Relaxed structures: GaP0.375Sb0.625/AlP on Al0.0625Ga0.9375As(001)

Each layer is strained to the substrate's lattice, and an alloy is one quasirandom cell.

Bulk GaP0.375Sb0.625, strained in its (001) plane (GaP0.375Sb0.625), relaxed in r2SCAN+rVV10:
{"group": "Pm", "cell": {"a": 7.993, "b": 7.993, "c": 12.045, "beta": 90.0}, "sites": [["Ga", "1a", 0.2535, 0, 0.3114], ["Ga", "1a", 0.2692, 0, 0.8213], ["Ga", "1a", 0.7271, 0, 0.8261], ["Ga", "1a", 0.7508, 0, 0.331], ["Ga", "1b", 0.2493, 0.5, 0.8054], ["Ga", "1b", 0.2658, 0.5, 0.3007], ["Ga", "1b", 0.7284, 0.5, 0.3196], ["Ga", "1b", 0.7517, 0.5, 0.8114], ["Ga", "2c", 0.0014, 0.2279, 0.5524], ["Ga", "2c", 0.0208, 0.2494, 0.0794], ["Ga", "2c", 0.4842, 0.2323, 0.0659], ["Ga", "2c", 0.4956, 0.25, 0.5395], ["P", "1a", 0.0068, 0, 0.43], ["P", "1a", 0.4924, 0, 0.9457], ["P", "1a", 0.4958, 0, 0.4308], ["P", "1b", 0.4905, 0.5, 0.4302], ["P", "2c", 0.2589, 0.2449, 0.1938], ["Sb", "1a", 0.0034, 0, 0.944], ["Sb", "1b", 0.0034, 0.5, 0.4327], ["Sb", "1b", 0.0067, 0.5, 0.9443], ["Sb", "1b", 0.4949, 0.5, 0.9421], ["Sb", "2c", 0.2553, 0.2421, 0.6813], ["Sb", "2c", 0.7426, 0.2429, 0.6814], ["Sb", "2c", 0.7462, 0.2444, 0.1929]]}

A superlattice of the two layers (24 Al, 24 Ga, 35 P and 13 Sb atoms), relaxed in r2SCAN:
96
Lattice="7.9931 0 0 0 7.9931 0 0 0 33.884" pbc="T T T"
Ga 3.874 0.033 0.796
Ga 0.148 4 0.842
Ga 3.874 3.964 0.796
Ga 0.148 7.99 0.842
P 2.031 0.018 2.287
Sb 5.985 0.021 2.301
P 2.031 3.979 2.287
Sb 5.985 3.976 2.301
Ga 2.087 5.995 3.61
Ga 2.014 1.998 3.7
Ga 5.996 1.998 3.944
Ga 5.85 5.995 3.863
P 0.048 1.998 5.164
P 3.953 1.998 5.161
P 3.913 5.995 5.158
Sb 0.033 5.995 5.251
Ga 3.955 0 6.496
Ga 3.956 3.996 6.496
Ga 0.014 0.189 6.669
Ga 0.014 3.807 6.669
Sb 2.043 0.066 8.232
Sb 5.931 0.059 8.223
Sb 2.043 3.931 8.232
Sb 5.931 3.938 8.223
Ga 1.99 5.995 9.742
Ga 6.009 5.995 9.803
Ga 2.15 1.998 9.934
Ga 5.811 1.998 9.979
Sb 0.024 1.998 11.425
P 3.94 1.998 11.43
Sb 0.05 5.995 11.428
Sb 3.96 5.995 11.396
Ga 3.88 0.149 12.896
Ga 3.88 3.848 12.895
Ga 0.163 0.005 13.071
Ga 0.163 3.992 13.071
P 2.08 0.047 14.446
P 2.08 3.95 14.446
Sb 5.959 0.054 14.457
Sb 5.959 3.943 14.457
Ga 2.153 5.995 15.734
Ga 2.03 1.998 15.894
Ga 5.789 5.995 15.982
Ga 6.005 1.998 16.153
Sb 0.038 5.995 17.272
P 0.072 1.998 17.36
P 3.952 1.998 17.372
P 3.907 5.995 17.364
Al 3.96 0.008 18.702
Al 3.96 3.988 18.702
Al 0.035 0.12 18.795
Al 0.035 3.877 18.795
P 5.973 0.02 20.043
P 5.972 3.977 20.043
P 2.022 0.02 20.114
P 2.022 3.976 20.114
Al 5.968 1.998 21.407
Al 2.001 5.995 21.412
Al 5.996 5.995 21.37
Al 2.025 1.998 21.451
P 7.983 1.998 22.729
P 4.008 5.995 22.728
P 7.985 5.995 22.722
P 4.007 1.998 22.776
Al 4.002 4.006 24.077
Al 7.99 3.998 24.061
Al 4.002 7.983 24.077
Al 7.99 7.992 24.061
P 1.996 4 25.398
P 6 4 25.398
P 1.996 7.99 25.398
P 6 7.989 25.398
Al 2 1.998 26.732
Al 5.998 1.998 26.721
Al 1.998 5.995 26.736
Al 5.998 5.995 26.725
P 4.008 1.998 28.057
P 7.987 1.998 28.057
P 4.008 5.995 28.059
P 7.986 5.995 28.056
Al 4.014 0 29.39
Al 4.014 3.996 29.39
Al 7.983 4 29.384
Al 7.983 7.99 29.384
P 1.998 4 30.68
P 1.998 7.989 30.68
P 6.003 4 30.752
P 6.003 7.99 30.752
Al 1.984 1.998 31.984
Al 2.005 5.995 32.004
Al 6.011 1.998 32.084
Al 6.001 5.995 32.102
P 3.945 1.998 33.323
P 0.056 1.998 33.382
P 0.06 5.995 33.382
P 3.952 5.995 33.375
